Relaxed structures: P63/mmc Ta2GaC(0001) on R-3c Zr3O(0001)

13 cells of Ta2GaC(0001) on 4 of Zr3O(0001), with [7-5-20] along [1-210]; the film is strained by +1.1% and +1.1% in the plane and −1.0% along its normal. The learned potential PET-MAD placed the film on the substrate, for up to three pairs of terminations. DFT then relaxed up to 6 Å on each side of the interface, with the rest of the substrate held and the rest of the film rigid, and the same atoms of each slab alone.

The interface (26 C, 26 Ga, 20 O, 52 Ta and 60 Zr atoms), relaxed in r2SCAN+rVV10:
184
Lattice="11.2873 0 0 -5.6436 9.7751 0 0 0 38.4" pbc="T T F"
O 2.824 1.625 6.649
O 8.467 1.625 6.649
O 0.002 6.513 6.649
O 5.646 6.513 6.649
Zr 3.704 0.042 7.653
Zr 9.348 0.042 7.653
Zr 1.01 1.647 7.658
Zr 6.654 1.647 7.658
Zr 3.751 3.182 7.66
Zr 9.395 3.182 7.66
Zr 0.882 4.929 7.653
Zr 6.526 4.929 7.653
Zr -1.812 6.535 7.658
Zr 3.832 6.535 7.658
Zr 0.929 8.069 7.66
Zr 6.573 8.069 7.66
O 0.004 3.254 8.931
O 5.648 3.254 8.931
O -2.818 8.141 8.931
O 2.826 8.141 8.931
Zr -0.888 1.625 10.178
Zr 4.755 1.625 10.178
Zr 1.851 3.298 10.184
Zr 7.495 3.298 10.184
Zr -0.966 4.83 10.18
Zr 4.678 4.83 10.18
Zr -3.71 6.513 10.178
Zr 1.934 6.513 10.178
Zr -0.97 8.185 10.184
Zr 4.673 8.185 10.184
Zr -3.787 9.717 10.18
Zr 1.856 9.717 10.18
O 0 0 11.464
O 5.644 0 11.464
O -2.822 4.888 11.464
O 2.822 4.888 11.464
Zr 3.785 0.039 12.759
Zr 9.428 0.039 12.759
Zr 0.963 1.591 12.759
Zr 6.606 1.591 12.759
Zr 3.718 3.258 12.759
Zr 9.361 3.258 12.759
Zr 0.963 4.926 12.759
Zr 6.607 4.926 12.759
Zr -1.859 6.478 12.759
Zr 3.785 6.478 12.759
Zr 0.896 8.146 12.759
Zr 6.54 8.146 12.759
O 8.481 1.633 14.046
O -0.012 6.531 14.045
O 5.64 6.501 14.045
O 2.822 1.631 14.08
Zr 7.62 0.008 15.335
Zr 7.509 3.227 15.312
Zr -0.905 4.889 15.31
Zr -3.779 6.548 15.313
Zr 1.827 6.596 15.338
Zr 4.66 8.058 15.338
Zr 4.701 1.638 15.365
Zr -0.956 1.7 15.368
Zr 1.876 3.261 15.366
Zr 4.776 4.867 15.368
Zr -0.995 8.103 15.367
Zr -3.76 9.772 15.361
O 5.662 3.212 16.635
O 0.03 3.297 16.631
O 2.818 8.145 16.642
O -2.872 8.158 16.63
Zr 3.657 0.012 17.948
Zr 0.997 1.709 17.949
Zr 6.834 1.717 17.929
Zr 3.799 3.18 17.947
Zr 0.737 5.055 17.928
Zr 3.494 6.344 17.874
Zr 6.535 7.891 17.926
Zr 0.92 8.47 17.873
Zr 4.04 9.626 17.871
Zr -1.789 3.282 17.983
Zr 6.564 4.802 17.98
Zr -1.942 6.59 17.978
Ta 8.776 0.204 20.502
Ta 5.778 0.839 20.498
Ta -0.268 2.415 20.51
Ta 7.958 3.176 20.505
Ta 5.026 3.92 20.511
Ta 2.029 4.6 20.497
Ta -1.085 5.323 20.504
Ta 7.216 6.195 20.503
Ta 4.23 6.968 20.505
Ta 1.083 7.518 20.506
Ta -1.956 8.354 20.511
Ta -5.008 9.247 20.494
Ta 2.815 1.633 20.556
C 9.291 1.908 21.718
C 6.269 2.616 21.735
C 0.247 4.137 21.735
C -2.827 4.897 21.742
C 5.458 5.671 21.717
C 2.449 6.386 21.7
C -0.65 7.109 21.719
C -3.706 7.934 21.733
C 4.533 8.718 21.695
C 1.474 9.361 21.696
C 4.102 0.358 21.764
C 1.069 1.162 21.76
C 3.283 3.386 21.762
Ta 7.575 1.374 22.945
Ta 0.678 5.883 22.943
Ta 5.86 7.426 22.945
Ta 2.824 8.156 22.936
Ta 10.617 0.635 22.951
Ta 4.561 2.138 22.966
Ta 1.517 2.889 22.964
Ta -1.526 3.629 22.957
Ta 6.72 4.409 22.957
Ta 3.703 5.16 22.952
Ta -2.37 6.648 22.957
Ta -0.208 8.887 22.954
Ta -3.258 9.651 22.964
Ga 8.894 0.134 25.09
Ga 5.855 0.886 25.09
Ga 2.816 1.638 25.09
Ga -0.223 2.39 25.09
Ga 8.026 3.142 25.09
Ga 4.987 3.894 25.09
Ga 1.948 4.646 25.09
Ga -1.091 5.398 25.09
Ga 7.157 6.15 25.09
Ga 4.119 6.902 25.09
Ga 1.08 7.654 25.09
Ga -1.959 8.405 25.09
Ga -4.998 9.157 25.09
Ta 10.632 0.633 27.226
Ta 7.593 1.385 27.226
Ta 4.555 2.137 27.226
Ta 1.516 2.889 27.226
Ta -1.523 3.641 27.226
Ta 6.725 4.393 27.226
Ta 3.686 5.145 27.226
Ta 0.647 5.897 27.226
Ta -2.391 6.648 27.226
Ta 5.857 7.401 27.226
Ta 2.818 8.152 27.226
Ta -0.221 8.904 27.226
Ta -3.26 9.656 27.226
C 4.12 0.386 28.464
C 1.081 1.137 28.464
C 9.33 1.889 28.464
C 6.291 2.641 28.464
C 3.252 3.393 28.464
C 0.213 4.145 28.464
C -2.826 4.897 28.464
C 5.423 5.649 28.464
C 2.384 6.401 28.464
C -0.655 7.153 28.464
C -3.694 7.905 28.464
C 4.554 8.657 28.464
C 1.515 9.409 28.464
Ta 8.896 0.134 29.684
Ta 5.857 0.886 29.684
Ta 2.818 1.638 29.684
Ta -0.221 2.39 29.684
Ta 8.028 3.142 29.684
Ta 4.989 3.894 29.684
Ta 1.95 4.646 29.684
Ta -1.089 5.398 29.684
Ta 7.159 6.15 29.684
Ta 4.121 6.902 29.684
Ta 1.082 7.654 29.684
Ta -1.957 8.405 29.684
Ta -4.996 9.157 29.684
Ga 10.628 0.642 31.791
Ga 7.589 1.394 31.791
Ga 4.55 2.146 31.791
Ga 1.511 2.898 31.791
Ga -1.527 3.65 31.791
Ga 6.721 4.402 31.791
Ga 3.682 5.154 31.791
Ga 0.643 5.906 31.791
Ga -2.396 6.658 31.791
Ga 5.853 7.41 31.791
Ga 2.814 8.162 31.791
Ga -0.225 8.913 31.791
Ga -3.264 9.665 31.791

The strained slab of P63/mmc Ta2GaC(0001) alone (26 C, 26 Ga and 52 Ta atoms), relaxed in r2SCAN+rVV10:
104
Lattice="11.2873 0 0 -5.6436 9.7751 0 0 0 25.6" pbc="T T F"
Ta 8.883 0.126 7.214
Ta 5.844 0.878 7.214
Ta 2.805 1.629 7.214
Ta -0.234 2.381 7.214
Ta 8.015 3.133 7.214
Ta 4.976 3.885 7.214
Ta 1.937 4.637 7.214
Ta -1.102 5.389 7.214
Ta 7.146 6.141 7.214
Ta 4.107 6.893 7.214
Ta 1.069 7.645 7.214
Ta -1.97 8.397 7.214
Ta -5.009 9.149 7.214
C 4.116 0.374 8.364
C 1.077 1.126 8.364
C 9.326 1.878 8.364
C 6.287 2.63 8.364
C 3.248 3.382 8.364
C 0.209 4.134 8.364
C 8.457 4.886 8.364
C 5.418 5.638 8.364
C 2.38 6.389 8.364
C -0.659 7.141 8.364
C -3.698 7.893 8.364
C 4.55 8.645 8.364
C 1.511 9.397 8.364
Ta 10.636 0.621 9.599
Ta 7.597 1.373 9.599
Ta 4.558 2.125 9.599
Ta 1.519 2.877 9.599
Ta -1.52 3.629 9.599
Ta 6.729 4.381 9.599
Ta 3.69 5.133 9.599
Ta 0.651 5.885 9.599
Ta -2.388 6.636 9.599
Ta 5.86 7.388 9.599
Ta 2.821 8.14 9.599
Ta -0.217 8.892 9.599
Ta -3.256 9.644 9.599
Ga 8.889 0.129 11.739
Ga 5.85 0.881 11.739
Ga 2.811 1.633 11.739
Ga -0.228 2.385 11.739
Ga 8.021 3.137 11.739
Ga 4.982 3.889 11.739
Ga 1.943 4.641 11.739
Ga -1.096 5.393 11.739
Ga 7.152 6.145 11.739
Ga 4.114 6.897 11.739
Ga 1.075 7.649 11.739
Ga -1.964 8.4 11.739
Ga -5.003 9.152 11.739
Ta 10.627 0.628 13.876
Ta 7.588 1.38 13.876
Ta 4.55 2.132 13.876
Ta 1.511 2.884 13.876
Ta -1.528 3.636 13.876
Ta 6.72 4.388 13.876
Ta 3.681 5.14 13.876
Ta 0.642 5.892 13.876
Ta -2.397 6.644 13.876
Ta 5.852 7.396 13.876
Ta 2.813 8.147 13.876
Ta -0.226 8.899 13.876
Ta -3.265 9.651 13.876
C 4.115 0.381 15.114
C 1.076 1.132 15.114
C 9.325 1.884 15.114
C 6.286 2.636 15.114
C 3.247 3.388 15.114
C 0.208 4.14 15.114
C 8.456 4.892 15.114
C 5.418 5.644 15.114
C 2.379 6.396 15.114
C -0.66 7.148 15.114
C -3.699 7.9 15.114
C 4.549 8.652 15.114
C 1.51 9.404 15.114
Ta 8.891 0.129 16.334
Ta 5.852 0.881 16.334
Ta 2.813 1.633 16.334
Ta -0.226 2.385 16.334
Ta 8.023 3.137 16.334
Ta 4.984 3.889 16.334
Ta 1.945 4.641 16.334
Ta -1.094 5.393 16.334
Ta 7.154 6.145 16.334
Ta 4.116 6.897 16.334
Ta 1.077 7.648 16.334
Ta -1.962 8.4 16.334
Ta -5.001 9.152 16.334
Ga 10.623 0.637 18.441
Ga 7.584 1.389 18.441
Ga 4.545 2.141 18.441
Ga 1.506 2.893 18.441
Ga -1.532 3.645 18.441
Ga 6.716 4.397 18.441
Ga 3.677 5.149 18.441
Ga 0.638 5.901 18.441
Ga -2.401 6.653 18.441
Ga 5.848 7.405 18.441
Ga 2.809 8.156 18.441
Ga -0.23 8.908 18.441
Ga -3.269 9.66 18.441

The interface (26 C, 26 Ga, 20 O, 52 Ta and 60 Zr atoms), relaxed in r2SCAN+rVV10:
184
Lattice="11.2873 0 0 -5.6436 9.7751 0 0 0 38.4" pbc="T T F"
O 2.824 1.625 6.782
O 8.467 1.625 6.782
O 0.002 6.513 6.782
O 5.646 6.513 6.782
Zr 3.704 0.042 7.787
Zr 9.348 0.042 7.787
Zr 1.01 1.647 7.792
Zr 6.654 1.647 7.792
Zr 3.751 3.182 7.794
Zr 9.395 3.182 7.794
Zr 0.882 4.929 7.787
Zr 6.526 4.929 7.787
Zr -1.812 6.535 7.792
Zr 3.832 6.535 7.792
Zr 0.929 8.069 7.794
Zr 6.573 8.069 7.794
O 0.004 3.254 9.065
O 5.648 3.254 9.065
O -2.818 8.141 9.065
O 2.826 8.141 9.065
Zr -0.888 1.625 10.311
Zr 4.755 1.625 10.311
Zr 1.851 3.298 10.318
Zr 7.495 3.298 10.318
Zr -0.966 4.83 10.314
Zr 4.678 4.83 10.314
Zr -3.71 6.513 10.311
Zr 1.934 6.513 10.311
Zr -0.97 8.185 10.318
Zr 4.673 8.185 10.318
Zr -3.787 9.717 10.314
Zr 1.856 9.717 10.314
O 0 0 11.598
O 5.644 0 11.598
O -2.822 4.888 11.598
O 2.822 4.888 11.598
Zr 3.785 0.039 12.893
Zr 9.428 0.039 12.893
Zr 0.963 1.591 12.893
Zr 6.606 1.591 12.893
Zr 3.718 3.258 12.893
Zr 9.361 3.258 12.893
Zr 0.963 4.926 12.893
Zr 6.607 4.926 12.893
Zr -1.859 6.478 12.893
Zr 3.785 6.478 12.893
Zr 0.896 8.146 12.893
Zr 6.54 8.146 12.893
O 2.812 1.614 14.193
O 8.476 1.653 14.191
O 0.013 6.508 14.186
O 5.631 6.506 14.213
Zr 7.552 0.015 15.417
Zr -0.988 8.091 15.429
Zr -0.954 1.729 15.494
Zr 4.684 1.668 15.453
Zr 1.867 3.158 15.509
Zr -0.821 4.885 15.505
Zr 4.69 4.883 15.529
Zr 7.489 6.516 15.497
Zr 1.878 6.602 15.474
Zr 4.691 8.141 15.478
Zr -3.725 9.761 15.493
Zr 7.504 3.203 15.552
O -2.836 8.068 16.728
O 2.833 8.214 16.732
O 5.593 3.25 16.772
O 0.053 3.273 16.862
Zr 9.242 0.215 17.948
Zr 1.244 4.877 18.017
Zr -1.729 6.524 18.004
Zr 6.595 8.092 18.034
Zr 0.949 8.22 17.99
Zr -1.86 9.633 17.983
Zr 0.8 1.492 18.108
Zr 6.44 1.579 18.069
Zr 3.743 3.027 18.117
Zr -1.862 3.444 18.066
Zr 6.51 4.852 18.059
Zr 3.819 6.702 18.052
Ga 7.347 0.15 20.32
Ga 4.356 1.157 20.344
Ga 9.873 1.867 20.29
Ga 1.594 3.107 20.282
Ga 3.587 4.822 20.264
Ga -0.317 4.997 20.256
Ga -2.999 5.517 20.32
Ga 5.641 6.45 20.347
Ga 2.087 7.058 20.299
Ga -0.732 7.982 20.318
Ga 4.743 9.008 20.277
Ga -3.455 9.088 20.321
Ga 6.272 3.218 20.361
Ta 0.684 0.041 22.516
Ta 8.973 0.718 22.52
Ta 5.94 1.538 22.519
Ta 2.864 2.296 22.514
Ta -0.174 3.037 22.497
Ta 8.078 3.765 22.489
Ta 5.042 4.559 22.546
Ta 1.914 5.258 22.471
Ta -1.12 6.084 22.513
Ta 7.211 6.834 22.529
Ta 4.135 7.498 22.494
Ta 1.103 8.289 22.522
Ta -1.916 9.112 22.534
C 2.419 0.567 23.74
C -0.613 1.285 23.738
C 7.667 2.019 23.713
C 4.601 2.792 23.714
C 1.546 3.531 23.741
C -1.489 4.294 23.702
C 6.791 5.051 23.693
C 3.687 5.777 23.71
C 0.657 6.533 23.711
C -2.363 7.34 23.743
C 5.874 8.071 23.701
C 2.852 8.766 23.726
C -0.174 9.568 23.736
Ta 7.205 0.278 24.945
Ta 4.169 1.048 24.949
Ta 1.11 1.793 24.95
Ta 9.367 2.538 24.934
Ta 6.343 3.295 24.936
Ta 3.285 4.047 24.939
Ta 0.23 4.796 24.934
Ta -2.793 5.552 24.939
Ta 5.458 6.304 24.937
Ta 2.405 7.033 24.935
Ta -0.624 7.808 24.949
Ta -3.664 8.573 24.947
Ta 4.585 9.294 24.944
Ga 0.683 0.038 27.067
Ga 8.931 0.79 27.067
Ga 5.893 1.541 27.067
Ga 2.854 2.293 27.067
Ga -0.185 3.045 27.067
Ga 8.063 3.797 27.067
Ga 5.024 4.549 27.067
Ga 1.986 5.301 27.067
Ga -1.053 6.053 27.067
Ga 7.195 6.805 27.067
Ga 4.156 7.557 27.067
Ga 1.117 8.309 27.067
Ga -1.922 9.061 27.067
Ta 7.199 0.285 29.184
Ta 4.16 1.037 29.184
Ta 1.121 1.788 29.184
Ta 9.369 2.54 29.184
Ta 6.33 3.292 29.184
Ta 3.292 4.044 29.184
Ta 0.253 4.796 29.184
Ta -2.786 5.548 29.184
Ta 5.462 6.3 29.184
Ta 2.423 7.052 29.184
Ta -0.616 7.804 29.184
Ta -3.655 8.556 29.184
Ta 4.594 9.308 29.184
C 2.424 0.537 30.393
C -0.615 1.289 30.393
C 7.634 2.041 30.393
C 4.595 2.793 30.393
C 1.556 3.545 30.393
C -1.483 4.297 30.393
C 6.765 5.048 30.393
C 3.726 5.8 30.393
C 0.688 6.552 30.393
C -2.351 7.304 30.393
C 5.897 8.056 30.393
C 2.858 8.808 30.393
C -0.181 9.56 30.393
Ta 0.688 0.035 31.645
Ta 8.936 0.787 31.645
Ta 5.897 1.539 31.645
Ta 2.859 2.291 31.645
Ta -0.18 3.043 31.645
Ta 8.068 3.795 31.645
Ta 5.029 4.547 31.645
Ta 1.99 5.299 31.645
Ta -1.048 6.051 31.645
Ta 7.2 6.803 31.645
Ta 4.161 7.554 31.645
Ta 1.122 8.306 31.645
Ta -1.917 9.058 31.645

The strained slab of P63/mmc Ta2GaC(0001) alone (26 C, 26 Ga and 52 Ta atoms), relaxed in r2SCAN+rVV10:
104
Lattice="11.2873 0 0 -5.6436 9.7751 0 0 0 25.6" pbc="T T F"
Ga 7.198 0.257 7.137
Ga 4.159 1.009 7.137
Ga 1.12 1.761 7.137
Ga 9.368 2.513 7.137
Ga 6.33 3.264 7.137
Ga 3.291 4.016 7.137
Ga 0.252 4.768 7.137
Ga -2.787 5.52 7.137
Ga 5.461 6.272 7.137
Ga 2.422 7.024 7.137
Ga -0.616 7.776 7.137
Ga -3.655 8.528 7.137
Ga 4.593 9.28 7.137
Ta 0.683 0.011 9.319
Ta 8.931 0.763 9.319
Ta 5.892 1.515 9.319
Ta 2.853 2.267 9.319
Ta -0.185 3.019 9.319
Ta 8.063 3.77 9.319
Ta 5.024 4.522 9.319
Ta 1.985 5.274 9.319
Ta -1.054 6.026 9.319
Ta 7.195 6.778 9.319
Ta 4.156 7.53 9.319
Ta 1.117 8.282 9.319
Ta -1.922 9.034 9.319
C 2.423 0.511 10.531
C -0.616 1.263 10.531
C 7.632 2.015 10.531
C 4.593 2.767 10.531
C 1.554 3.519 10.531
C -1.484 4.271 10.531
C 6.764 5.023 10.531
C 3.725 5.775 10.531
C 0.686 6.527 10.531
C -2.353 7.279 10.531
C 5.896 8.03 10.531
C 2.857 8.783 10.531
C -0.182 9.534 10.531
Ta 7.199 0.262 11.747
Ta 4.16 1.014 11.747
Ta 1.121 1.766 11.747
Ta 9.369 2.518 11.747
Ta 6.331 3.27 11.747
Ta 3.292 4.022 11.747
Ta 0.253 4.774 11.747
Ta -2.786 5.525 11.747
Ta 5.462 6.277 11.747
Ta 2.423 7.029 11.747
Ta -0.616 7.781 11.747
Ta -3.654 8.533 11.747
Ta 4.594 9.285 11.747
Ga 0.684 0.015 13.862
Ga 8.933 0.766 13.862
Ga 5.894 1.518 13.862
Ga 2.855 2.27 13.862
Ga -0.184 3.022 13.862
Ga 8.064 3.774 13.862
Ga 5.026 4.526 13.862
Ga 1.987 5.278 13.862
Ga -1.052 6.03 13.862
Ga 7.196 6.782 13.862
Ga 4.157 7.534 13.862
Ga 1.118 8.286 13.862
Ga -1.921 9.038 13.862
Ta 7.2 0.262 15.978
Ta 4.161 1.014 15.978
Ta 1.122 1.765 15.978
Ta 9.37 2.517 15.978
Ta 6.331 3.269 15.978
Ta 3.293 4.021 15.978
Ta 0.254 4.773 15.978
Ta -2.785 5.525 15.978
Ta 5.463 6.277 15.978
Ta 2.424 7.029 15.978
Ta -0.615 7.781 15.978
Ta -3.654 8.533 15.978
Ta 4.595 9.285 15.978
C 2.425 0.514 17.187
C -0.614 1.266 17.187
C 7.635 2.018 17.187
C 4.596 2.77 17.187
C 1.557 3.522 17.187
C -1.482 4.274 17.187
C 6.766 5.025 17.187
C 3.728 5.777 17.187
C 0.689 6.529 17.187
C -2.35 7.281 17.187
C 5.898 8.033 17.187
C 2.859 8.785 17.187
C -0.18 9.537 17.187
Ta 0.689 0.012 18.439
Ta 8.938 0.764 18.439
Ta 5.899 1.516 18.439
Ta 2.86 2.268 18.439
Ta -0.179 3.02 18.439
Ta 8.069 3.772 18.439
Ta 5.03 4.524 18.439
Ta 1.992 5.276 18.439
Ta -1.047 6.027 18.439
Ta 7.201 6.779 18.439
Ta 4.162 7.531 18.439
Ta 1.123 8.283 18.439
Ta -1.916 9.035 18.439

The interface (26 C, 26 Ga, 20 O, 52 Ta and 60 Zr atoms), relaxed in r2SCAN+rVV10:
184
Lattice="11.2873 0 0 -5.6436 9.7751 0 0 0 38.4" pbc="T T F"
Zr 0.948 1.639 7.096
Zr 6.591 1.639 7.096
Zr -1.857 3.268 7.091
Zr 3.787 3.268 7.091
Zr 0.932 4.859 7.089
Zr 6.576 4.859 7.089
Zr -1.874 6.527 7.096
Zr 3.769 6.527 7.096
Zr -4.679 8.156 7.091
Zr 0.965 8.156 7.091
Zr -1.889 9.747 7.089
Zr 3.754 9.747 7.089
O 0.003 3.255 8.386
O 5.647 3.255 8.386
O -2.819 8.142 8.386
O 2.825 8.142 8.386
Zr -0.89 1.628 9.619
Zr 4.754 1.628 9.619
Zr 1.849 3.297 9.631
Zr 7.493 3.297 9.631
Zr -0.962 4.829 9.63
Zr 4.682 4.829 9.63
Zr -3.712 6.515 9.619
Zr 1.932 6.515 9.619
Zr -0.972 8.185 9.631
Zr 4.671 8.185 9.631
Zr -3.784 9.716 9.63
Zr 1.86 9.716 9.63
O -0.002 0.003 10.908
O 5.641 0.003 10.908
O -2.824 4.89 10.908
O 2.82 4.89 10.908
Zr 3.785 0.039 12.208
Zr 9.428 0.039 12.208
Zr 0.963 1.591 12.208
Zr 6.606 1.591 12.208
Zr 3.718 3.258 12.208
Zr 9.361 3.258 12.208
Zr 0.963 4.926 12.208
Zr 6.607 4.926 12.208
Zr -1.859 6.478 12.208
Zr 3.785 6.478 12.208
Zr 0.896 8.146 12.208
Zr 6.54 8.146 12.208
O 2.821 1.645 13.499
O 8.454 1.622 13.499
O 0.001 6.518 13.496
O 5.658 6.514 13.499
Zr 1.957 0.025 14.815
Zr 4.691 1.685 14.773
Zr 10.295 1.678 14.809
Zr 1.836 3.239 14.797
Zr 7.488 3.223 14.776
Zr -0.919 4.902 14.786
Zr 4.759 4.874 14.776
Zr 1.857 6.528 14.787
Zr -3.762 6.568 14.796
Zr -0.936 8.122 14.791
Zr 4.689 8.077 14.815
Zr 1.928 9.75 14.796
O -0.073 3.259 16.08
O 5.644 3.261 16.095
O 2.862 8.085 16.081
O -2.782 8.21 16.081
Zr 6.728 1.66 17.319
Zr 3.712 3.115 17.318
Zr 6.476 5.001 17.336
Zr 0.84 1.69 17.394
Zr -1.944 3.438 17.423
Zr 0.876 4.798 17.396
Zr 3.638 6.374 17.425
Zr -1.933 6.62 17.396
Zr 1.058 8.139 17.392
Zr -4.598 8.21 17.395
Zr -1.692 9.737 17.425
Zr 3.764 9.665 17.399
O 0.002 0.002 18.139
O 2.721 4.749 18.492
O -2.884 5.044 18.493
O 0.171 9.758 18.492
Ta -1.277 5.203 19.998
Ta 1.798 6.061 20.003
Ta -0.485 8.3 20
Ta 0.01 0.004 20.123
Ta 2.955 0.837 20.095
Ta 5.953 1.452 20.076
Ta 9.112 2.138 20.096
Ta 0.824 3.017 20.082
Ta 3.941 3.913 20.072
Ta 7.081 4.423 20.083
Ta 4.904 6.809 20.094
Ta -3.426 7.571 20.082
Ta 2.643 8.971 20.089
C 2.159 4.278 21.243
C -3.005 5.785 21.245
C 0.012 6.521 21.198
C 0.882 9.505 21.242
C 4.304 2.071 21.274
C 7.366 2.688 21.279
C -0.884 3.491 21.282
C 5.299 5.029 21.275
C 3.088 7.259 21.285
C -2.166 8.814 21.283
C 9.555 0.47 21.359
C 1.284 1.28 21.357
C 6.123 8.039 21.354
Ta 4.775 0.264 22.493
Ta 7.793 0.993 22.525
Ta -0.442 1.771 22.536
Ta 2.615 2.545 22.524
Ta 5.654 3.265 22.517
Ta 8.696 4.009 22.494
Ta 0.448 4.787 22.48
Ta 3.489 5.523 22.492
Ta 6.55 6.255 22.525
Ta -1.712 7.012 22.483
Ta 1.291 7.773 22.482
Ta 4.35 8.506 22.532
Ta -3.879 9.288 22.534
Ga 0.013 0.003 24.644
Ga 3.052 0.755 24.644
Ga 6.091 1.507 24.644
Ga 9.13 2.259 24.644
Ga 0.882 3.011 24.644
Ga 3.921 3.763 24.644
Ga 6.96 4.515 24.644
Ga -1.289 5.267 24.644
Ga 1.75 6.019 24.644
Ga 4.789 6.771 24.644
Ga -3.459 7.522 24.644
Ga -0.421 8.274 24.644
Ga 2.618 9.026 24.644
Ta 4.786 0.254 26.78
Ta 7.825 1.006 26.78
Ta -0.424 1.758 26.78
Ta 2.615 2.51 26.78
Ta 5.654 3.262 26.78
Ta 8.693 4.014 26.78
Ta 0.445 4.766 26.78
Ta 3.483 5.518 26.78
Ta 6.522 6.27 26.78
Ta -1.726 7.022 26.78
Ta 1.313 7.774 26.78
Ta 4.352 8.525 26.78
Ta -3.897 9.277 26.78
C 9.564 0.506 28.019
C 1.315 1.258 28.019
C 4.354 2.01 28.019
C 7.393 2.762 28.019
C -0.855 3.514 28.019
C 2.184 4.266 28.019
C 5.223 5.018 28.019
C -3.026 5.77 28.019
C 0.013 6.522 28.019
C 3.052 7.274 28.019
C 6.091 8.025 28.019
C -2.158 8.777 28.019
C 0.881 9.529 28.019
Ta 0.012 0.005 29.239
Ta 3.051 0.757 29.239
Ta 6.09 1.509 29.239
Ta 9.129 2.261 29.239
Ta 0.881 3.013 29.239
Ta 3.92 3.764 29.239
Ta 6.958 4.516 29.239
Ta -1.29 5.268 29.239
Ta 1.749 6.02 29.239
Ta 4.788 6.772 29.239
Ta -3.461 7.524 29.239
Ta -0.422 8.276 29.239
Ta 2.617 9.028 29.239
Ga 4.796 0.255 31.346
Ga 7.835 1.007 31.346
Ga -0.414 1.759 31.346
Ga 2.625 2.511 31.346
Ga 5.664 3.263 31.346
Ga 8.703 4.015 31.346
Ga 0.454 4.767 31.346
Ga 3.493 5.519 31.346
Ga 6.532 6.271 31.346
Ga -1.716 7.023 31.346
Ga 1.323 7.774 31.346
Ga 4.362 8.527 31.346
Ga -3.887 9.278 31.346
